Relaxed structures: P63/mmc Mg(0001) on Im-3 IrAs3(100)

17 cells of Mg(0001) on 2 of IrAs3(100), with [5-4-10] along [001]; the film is strained by +2.7% and −3.4% in the plane and +0.1% along its normal. The learned potential PET-MAD placed the film on the substrate, for up to three pairs of terminations. DFT then relaxed up to 6 Å on each side of the interface, with the rest of the substrate held and the rest of the film rigid, and the same atoms of each slab alone.

The interface (As144Ir48Mg85), relaxed in r2SCAN+rVV10:
277
Lattice="8.4924 0 0 0 16.9849 0 0 0 50.4" pbc="T T F"
As 1.118 2.925 6.658
As 7.367 2.917 6.654
As 1.118 11.418 6.658
As 7.367 11.409 6.654
As 3.045 8.484 8.01
As 5.441 8.483 8.003
As 3.045 16.977 8.01
As 5.441 16.976 8.003
As 4.245 5.404 8.308
As 4.245 13.897 8.308
As 4.245 3.113 8.396
As 4.245 11.606 8.396
Ir 2.13 2.113 8.798
Ir 6.36 2.111 8.796
Ir 2.13 10.605 8.798
Ir 6.36 10.604 8.796
Ir 2.17 6.413 8.899
Ir 6.319 6.414 8.899
Ir 2.17 14.905 8.899
Ir 6.319 14.907 8.899
As 8.49 1.237 9.609
As 1.257 4.259 9.623
As 7.232 4.261 9.622
As 8.491 7.278 9.61
As 8.49 9.73 9.609
As 1.257 12.752 9.623
As 7.232 12.753 9.622
As 8.491 15.771 9.61
As 3.011 1.284 10.927
As 5.48 1.284 10.927
As 3.004 7.226 10.933
As 5.486 7.225 10.933
As 3.011 9.776 10.927
As 5.48 9.776 10.927
As 3.004 15.718 10.933
As 5.486 15.717 10.933
As 1.282 4.242 12.112
As 7.21 4.243 12.111
As 1.282 12.735 12.112
As 7.21 12.736 12.111
As 0 1.233 12.194
As 0 7.26 12.194
As 0 9.725 12.194
As 0 15.752 12.194
Ir 2.123 2.123 13.024
Ir 6.369 2.123 13.024
Ir 2.123 6.369 13.024
Ir 6.369 6.369 13.024
Ir 2.123 10.616 13.024
Ir 6.369 10.616 13.024
Ir 2.123 14.862 13.024
Ir 6.369 14.862 13.024
As 2.953 0 13.914
As 5.539 0 13.914
As 4.246 3.013 13.854
As 4.246 5.479 13.854
As 2.953 8.492 13.914
As 5.539 8.492 13.914
As 4.246 11.506 13.854
As 4.246 13.972 13.854
As 1.233 2.953 15.147
As 7.26 2.953 15.147
As 1.233 5.539 15.147
As 7.26 5.539 15.147
As 1.233 11.446 15.147
As 7.26 11.446 15.147
As 1.233 14.032 15.147
As 7.26 14.032 15.147
As 2.953 0 16.38
As 5.539 0 16.38
As 4.246 3.013 16.441
As 4.246 5.479 16.441
As 2.953 8.492 16.38
As 5.539 8.492 16.38
As 4.246 11.506 16.441
As 4.246 13.972 16.441
Ir 2.123 2.123 17.271
Ir 6.369 2.123 17.271
Ir 2.123 6.369 17.271
Ir 6.369 6.369 17.271
Ir 2.123 10.616 17.271
Ir 6.369 10.616 17.271
Ir 2.123 14.862 17.271
Ir 6.369 14.862 17.271
As 0 1.233 18.101
As 0 7.26 18.101
As 0 9.725 18.101
As 0 15.752 18.101
As 1.293 4.246 18.161
As 7.199 4.246 18.161
As 1.293 12.739 18.161
As 7.199 12.739 18.161
As 3.013 1.293 19.394
As 5.479 1.293 19.394
As 3.013 7.199 19.394
As 5.479 7.199 19.394
As 3.013 9.785 19.394
As 5.479 9.785 19.394
As 3.013 15.692 19.394
As 5.479 15.692 19.394
As 1.293 4.246 20.627
As 7.199 4.246 20.627
As 1.293 12.739 20.627
As 7.199 12.739 20.627
As 0 1.233 20.687
As 0 7.26 20.687
As 0 9.725 20.687
As 0 15.752 20.687
Ir 2.123 2.123 21.517
Ir 6.369 2.123 21.517
Ir 2.123 6.369 21.517
Ir 6.369 6.369 21.517
Ir 2.123 10.616 21.517
Ir 6.369 10.616 21.517
Ir 2.123 14.862 21.517
Ir 6.369 14.862 21.517
As 4.246 3.013 22.347
As 4.246 5.479 22.347
As 4.246 11.506 22.347
As 4.246 13.972 22.347
As 2.953 0 22.407
As 5.539 0 22.407
As 2.953 8.492 22.407
As 5.539 8.492 22.407
As 1.233 2.953 23.64
As 7.26 2.953 23.64
As 1.233 5.539 23.64
As 7.26 5.539 23.64
As 1.233 11.446 23.64
As 7.26 11.446 23.64
As 1.233 14.032 23.64
As 7.26 14.032 23.64
As 2.953 0 24.873
As 5.539 0 24.873
As 4.246 3.013 24.933
As 4.246 5.479 24.933
As 2.953 8.492 24.873
As 5.539 8.492 24.873
As 4.246 11.506 24.933
As 4.246 13.972 24.933
Ir 2.123 2.123 25.763
Ir 6.369 2.123 25.763
Ir 2.123 6.369 25.763
Ir 6.369 6.369 25.763
Ir 2.123 10.616 25.763
Ir 6.369 10.616 25.763
Ir 2.123 14.862 25.763
Ir 6.369 14.862 25.763
As 8.49 9.721 26.542
As 0.004 1.235 26.562
As 8.488 7.26 26.575
As 7.21 12.738 26.648
As 0.003 15.759 26.575
As 1.282 4.244 26.654
As 7.199 4.25 26.685
As 1.292 12.742 26.661
As 5.447 9.753 27.848
As 3.023 1.28 27.88
As 5.484 1.272 27.88
As 3 7.198 27.898
As 5.461 7.19 27.883
As 2.989 9.773 27.896
As 3.015 15.684 27.907
As 5.485 15.689 27.899
As 0.018 1.222 29.137
As 1.327 4.253 29.122
As 8.483 7.274 29.139
As 8.478 9.704 29.1
As 7.166 12.733 29.113
As 0 15.771 29.143
As 7.188 4.305 29.194
As 1.264 12.793 29.163
Ir 6.316 10.599 29.928
Ir 2.166 2.116 29.999
Ir 6.393 2.139 29.972
Ir 2.09 6.386 29.987
Ir 6.359 6.462 30.007
Ir 2.102 10.66 30.02
Ir 6.406 14.861 29.982
Ir 2.101 14.952 30.047
As 4.287 3.122 30.664
As 4.261 11.565 30.746
As 4.239 5.537 30.815
As 4.27 14.046 30.816
As 5.64 0.009 31.039
As 2.879 8.508 31.025
As 5.449 8.56 30.985
As 2.974 0.072 31.071
Mg 0.037 2.919 31.316
Mg 8.39 11.18 31.326
Mg 2.19 12.897 31.93
As 1.053 5.396 32.094
As 7.454 13.774 32.098
As 7.298 6.44 32.323
As 1.04 15.205 32.401
Mg 6.001 2.147 32.715
Mg 2.621 3.096 32.766
Mg 5.855 10.76 32.805
Mg 2.634 10.213 33.115
Mg 1.077 0.725 33.403
Mg 5.06 5 33.378
Mg 2.515 7.043 33.391
Mg 8.262 8.767 33.394
Mg 5.029 13.761 33.386
Mg 6.991 16.112 33.36
Mg 4.067 16.796 33.475
Mg 5.311 7.974 33.59
Mg 7.998 4.144 33.841
Mg 0.051 12.037 33.923
Mg 2.166 14.463 34.94
Mg 5.919 1.38 35.8
Mg 3.446 3.388 35.829
Mg 3.978 6.413 36.024
Mg 1.398 8.502 35.988
Mg 4.323 9.446 35.985
Mg 7.277 10.382 36.019
Mg 4.824 12.384 36.044
Mg 5.238 15.394 36.013
Mg 2.837 0.399 36.144
Mg 0.455 2.418 36.076
Mg 0.991 5.466 36.108
Mg 6.966 7.359 36.103
Mg 1.896 11.523 36.117
Mg 8.356 16.433 36.121
Mg 6.374 4.377 36.229
Mg 7.772 13.507 36.224
Mg 4.62 0.094 38.66
Mg 7.618 1.093 38.66
Mg 2.122 2.092 38.66
Mg 5.12 3.091 38.66
Mg 8.117 4.09 38.66
Mg 2.622 5.089 38.66
Mg 5.619 6.088 38.66
Mg 0.124 7.088 38.66
Mg 3.122 8.087 38.66
Mg 6.119 9.086 38.66
Mg 0.624 10.085 38.66
Mg 3.621 11.084 38.66
Mg 6.618 12.083 38.66
Mg 1.123 13.082 38.66
Mg 4.121 14.081 38.66
Mg 7.118 15.08 38.66
Mg 1.623 16.079 38.66
Mg 2.862 0.443 41.257
Mg 5.86 1.442 41.257
Mg 0.365 2.441 41.257
Mg 3.362 3.44 41.257
Mg 6.359 4.439 41.257
Mg 0.864 5.438 41.257
Mg 3.862 6.437 41.257
Mg 6.859 7.436 41.257
Mg 1.364 8.435 41.257
Mg 4.361 9.435 41.257
Mg 7.358 10.434 41.257
Mg 1.863 11.433 41.257
Mg 4.861 12.432 41.257
Mg 7.858 13.431 41.257
Mg 2.363 14.43 41.257
Mg 5.36 15.429 41.257
Mg 8.357 16.428 41.257
Mg 4.62 0.091 43.874
Mg 7.618 1.09 43.874
Mg 2.123 2.089 43.874
Mg 5.12 3.088 43.874
Mg 8.117 4.088 43.874
Mg 2.622 5.087 43.874
Mg 5.619 6.086 43.874
Mg 0.124 7.085 43.874
Mg 3.122 8.084 43.874
Mg 6.119 9.083 43.874
Mg 0.624 10.082 43.874
Mg 3.621 11.081 43.874
Mg 6.619 12.08 43.874
Mg 1.123 13.079 43.874
Mg 4.121 14.079 43.874
Mg 7.118 15.078 43.874
Mg 1.623 16.077 43.874

The strained slab of P63/mmc Mg(0001) alone (Mg85), relaxed in r2SCAN+rVV10:
85
Lattice="8.4924 0 0 0 16.9849 0 0 0 24" pbc="T T F"
Mg 4.609 0.041 6.794
Mg 7.609 1.04 6.792
Mg 2.114 2.04 6.796
Mg 5.112 3.037 6.788
Mg 8.108 4.039 6.791
Mg 2.611 5.039 6.791
Mg 5.608 6.035 6.788
Mg 0.112 7.037 6.79
Mg 3.111 8.035 6.787
Mg 6.106 9.034 6.792
Mg 0.613 10.033 6.791
Mg 3.609 11.031 6.789
Mg 6.607 12.03 6.79
Mg 1.112 13.032 6.787
Mg 4.109 14.029 6.788
Mg 7.107 15.028 6.789
Mg 1.612 16.026 6.791
Mg 2.868 0.393 9.408
Mg 5.868 1.394 9.407
Mg 0.369 2.393 9.409
Mg 3.367 3.393 9.411
Mg 6.363 4.395 9.407
Mg 0.87 5.39 9.407
Mg 3.866 6.392 9.408
Mg 6.865 7.385 9.409
Mg 1.37 8.388 9.408
Mg 4.366 9.388 9.408
Mg 7.362 10.383 9.406
Mg 1.868 11.385 9.409
Mg 4.866 12.384 9.41
Mg 7.865 13.381 9.409
Mg 2.369 14.381 9.406
Mg 5.367 15.379 9.408
Mg 8.364 16.38 9.408
Mg 4.611 0.042 12
Mg 7.608 1.042 12
Mg 2.113 2.041 12
Mg 5.11 3.04 12
Mg 8.107 4.039 12
Mg 2.612 5.038 12
Mg 5.61 6.037 12
Mg 0.115 7.036 12
Mg 3.112 8.035 12
Mg 6.109 9.034 12
Mg 0.614 10.033 12
Mg 3.611 11.033 12
Mg 6.609 12.032 12
Mg 1.114 13.031 12
Mg 4.111 14.03 12
Mg 7.108 15.029 12
Mg 1.613 16.028 12
Mg 2.853 0.391 14.596
Mg 5.85 1.39 14.596
Mg 0.355 2.389 14.596
Mg 3.352 3.389 14.596
Mg 6.35 4.388 14.596
Mg 0.854 5.387 14.596
Mg 3.852 6.386 14.596
Mg 6.849 7.385 14.596
Mg 1.354 8.384 14.596
Mg 4.351 9.383 14.596
Mg 7.349 10.382 14.596
Mg 1.853 11.381 14.596
Mg 4.851 12.38 14.596
Mg 7.848 13.38 14.596
Mg 2.353 14.379 14.596
Mg 5.35 15.378 14.596
Mg 8.348 16.377 14.596
Mg 4.611 0.04 17.213
Mg 7.608 1.039 17.213
Mg 2.113 2.038 17.213
Mg 5.11 3.037 17.213
Mg 8.107 4.036 17.213
Mg 2.612 5.035 17.213
Mg 5.61 6.034 17.213
Mg 0.115 7.034 17.213
Mg 3.112 8.033 17.213
Mg 6.109 9.032 17.213
Mg 0.614 10.031 17.213
Mg 3.611 11.03 17.213
Mg 6.609 12.029 17.213
Mg 1.114 13.028 17.213
Mg 4.111 14.027 17.213
Mg 7.108 15.026 17.213
Mg 1.613 16.026 17.213
